Relaxed crystal structures

Ba2CaWO6 (I4/m), relaxed in r2SCAN:
{"group": "I4/m", "cell": {"a": 5.928, "c": 8.44}, "sites": [["W", "2a", 0, 0, 0], ["Ca", "2b", 0, 0, 0.5], ["Ba", "4d", 0, 0.5, 0.25], ["O", "4e", 0, 0, 0.2284], ["O", "8h", 0.2002, 0.2557, 0]]}

Ca2MgWO6 (P21/c), relaxed in r2SCAN:
{"group": "P2_1/n", "cell": {"a": 5.402, "b": 5.556, "c": 7.702, "beta": 90.14}, "sites": [["W", "2a", 0, 0, 0], ["Mg", "2d", 0, 0, 0.5], ["Ca", "4e", 0.5116, 0.9491, 0.2478], ["O", "4e", 0.0887, 0.0277, 0.2405], ["O", "4e", 0.7137, 0.1953, 0.0436], ["O", "4e", 0.192, 0.2837, 0.9508]]}

Ca2MgWO6 (R3), relaxed in r2SCAN:
{"group": "R3", "cell": {"a": 5.493, "c": 13.392}, "sites": [["W", "3a", 0, 0, 0.004], ["Mg", "3a", 0, 0, 0.5054], ["Ca", "3a", 0, 0, 0.2641], ["Ca", "3a", 0, 0, 0.7663], ["O", "9b", 0.0844, 0.3231, 0.0815], ["O", "9b", 0.9231, 0.6864, 0.9184]]}

Ca2MgWO6 (R3), relaxed in PBEsol:
{"group": "R3", "cell": {"a": 5.476, "c": 13.45}, "sites": [["W", "3a", 0, 0, 0.004], ["Mg", "3a", 0, 0, 0.5062], ["Ca", "3a", 0, 0, 0.2698], ["Ca", "3a", 0, 0, 0.7708], ["O", "9b", 0.083, 0.3252, 0.0799], ["O", "9b", 0.928, 0.6885, 0.9171]]}

Li3La3W2O12 (P1), relaxed in r2SCAN:
{"group": "P1", "cell": {"a": 5.485, "b": 5.653, "c": 7.911, "alpha": 91.21, "beta": 89.18, "gamma": 89.24}, "sites": [["W", "1a", 0, 0, 0], ["W", "1a", 0.4749, 0.5356, 0.5237], ["Li", "1a", -0.0149, 0.017, 0.5093], ["Li", "1a", 0.502, 0.5308, 0.0016], ["La", "1a", 0.5015, 0.9787, 0.2604], ["La", "1a", 0.9796, 0.4696, 0.256], ["La", "1a", 0.4908, 0.0824, 0.7664], ["Li", "1a", -0.0614, 0.6129, 0.6826], ["O", "1a", 0.0639, 0.0447, 0.2508], ["O", "1a", 0.4092, 0.5358, 0.2785], ["O", "1a", 0.9162, 0.9591, 0.7739], ["O", "1a", 0.5851, 0.517, 0.7449], ["O", "1a", 0.7127, 0.2076, 0.0434], ["O", "1a", 0.7681, 0.7179, 0.4629], ["O", "1a", 0.2893, 0.8216, 0.9828], ["O", "1a", 0.1912, 0.3666, 0.5621], ["O", "1a", 0.1879, 0.2744, 0.9696], ["O", "1a", 0.3126, 0.8341, 0.5465], ["O", "1a", 0.7952, 0.7461, 0.0717], ["O", "1a", 0.6662, 0.2441, 0.4745]]}

Ca5MgW2O12 (R3), relaxed in r2SCAN:
{"group": "R3", "cell": {"a": 5.572, "c": 28.01}, "sites": [["W", "3a", 0, 0, 0], ["W", "3a", 0, 0, 0.5056], ["Mg", "3a", 0, 0, 0.2569], ["Ca", "3a", 0, 0, 0.754], ["Ca", "3a", 0, 0, 0.1467], ["Ca", "3a", 0, 0, 0.3913], ["Ca", "3a", 0, 0, 0.6342], ["Ca", "3a", 0, 0, 0.8903], ["O", "9b", 0.9414, 0.6855, 0.035], ["O", "9b", 0.0634, 0.3037, 0.9567], ["O", "9b", 0.9205, 0.6791, 0.5417], ["O", "9b", 0.0407, 0.2903, 0.4621]]}

Ca3WO6 (R3), relaxed in PBEsol:
{"group": "R3", "cell": {"a": 5.629, "c": 14.388}, "sites": [["W", "3a", 0, 0, 0.006], ["Ca", "3a", 0, 0, 0.5147], ["Ca", "3a", 0, 0, 0.2916], ["Ca", "3a", 0, 0, 0.7902], ["O", "9b", 0.0546, 0.3131, 0.0734], ["O", "9b", 0.973, 0.7182, 0.9191]]}

Ca3Mg3W2O12 (R3), relaxed in r2SCAN:
{"group": "R3", "cell": {"a": 5.383, "c": 27.475}, "sites": [["W", "3a", 0, 0, 0.003], ["W", "3a", 0, 0, 0.4989], ["Mg", "3a", 0, 0, 0.2537], ["Mg", "3a", 0, 0, 0.754], ["Mg", "3a", 0, 0, 0.1488], ["Ca", "3a", 0, 0, 0.3841], ["Ca", "3a", 0, 0, 0.6359], ["Ca", "3a", 0, 0, 0.8896], ["O", "9b", 0.9118, 0.6671, 0.038], ["O", "9b", 0.0774, 0.3141, 0.9584], ["O", "9b", 0.9146, 0.6708, 0.5374], ["O", "9b", 0.0222, 0.3035, 0.4576]]}

Ba3W2O9 (R-3c), relaxed in PBEsol:
{"group": "R-3c", "cell": {"a": 10.065, "c": 13.876}, "sites": [["Ba", "18e", 0.6719, 0, 0.25], ["W", "12c", 0, 0, 0.3554], ["O", "18e", 0.1466, 0, 0.25], ["O", "36f", 0.8362, -0.0017, 0.4113]]}

Ba4SnW2O12 (R-3m), relaxed in PBEsol:
{"group": "R-3m", "cell": {"a": 5.734, "c": 27.852}, "sites": [["Sn", "3a", 0, 0, 0], ["W", "6c", 0, 0, 0.4217], ["Ba", "6c", 0, 0, 0.1338], ["Ba", "6c", 0, 0, 0.2899], ["O", "18h", 0.1719, 0.3438, 0.0421], ["O", "18h", 0.4929, 0.9858, 0.1209]]}

Sr4SnW2O12 (R-3), relaxed in r2SCAN:
{"group": "R-3", "cell": {"a": 5.632, "c": 27.051}, "sites": [["Sn", "3a", 0, 0, 0], ["W", "6c", 0, 0, 0.4225], ["Sr", "6c", 0, 0, 0.137], ["Sr", "6c", 0, 0, 0.2891], ["O", "18f", 0.2198, 0.3463, 0.0418], ["O", "18f", 0.4446, 0.9898, 0.1218]]}

Ba2SrW2O9 (P-1), relaxed in PBEsol:
{"group": "P-1", "cell": {"a": 8.899, "b": 7.135, "c": 7.233, "alpha": 83.92, "beta": 79.36, "gamma": 78.16}, "sites": [["W", "2i", 0.1394, 0.1644, 0.1617], ["W", "2i", 0.3467, 0.3363, 0.3488], ["Sr", "2i", 1.0171, 0.6352, 0.2406], ["Ba", "2i", 0.2478, 0.899, 0.6018], ["Ba", "2i", 0.4794, 0.2692, 0.8659], ["O", "2i", 0.3513, 0.0712, 0.2278], ["O", "2i", 0.2435, 0.4039, 0.1126], ["O", "2i", 0.1314, 0.2796, 0.4348], ["O", "2i", 0.2936, 0.5848, 0.4057], ["O", "2i", 0.4158, 0.199, 0.5513], ["O", "2i", 0.5365, 0.3429, 0.1996], ["O", "2i", 0.9524, 0.3257, 0.155], ["O", "2i", 0.0714, 0.954, 0.282], ["O", "2i", 0.1938, 0.1165, 0.9146]]}
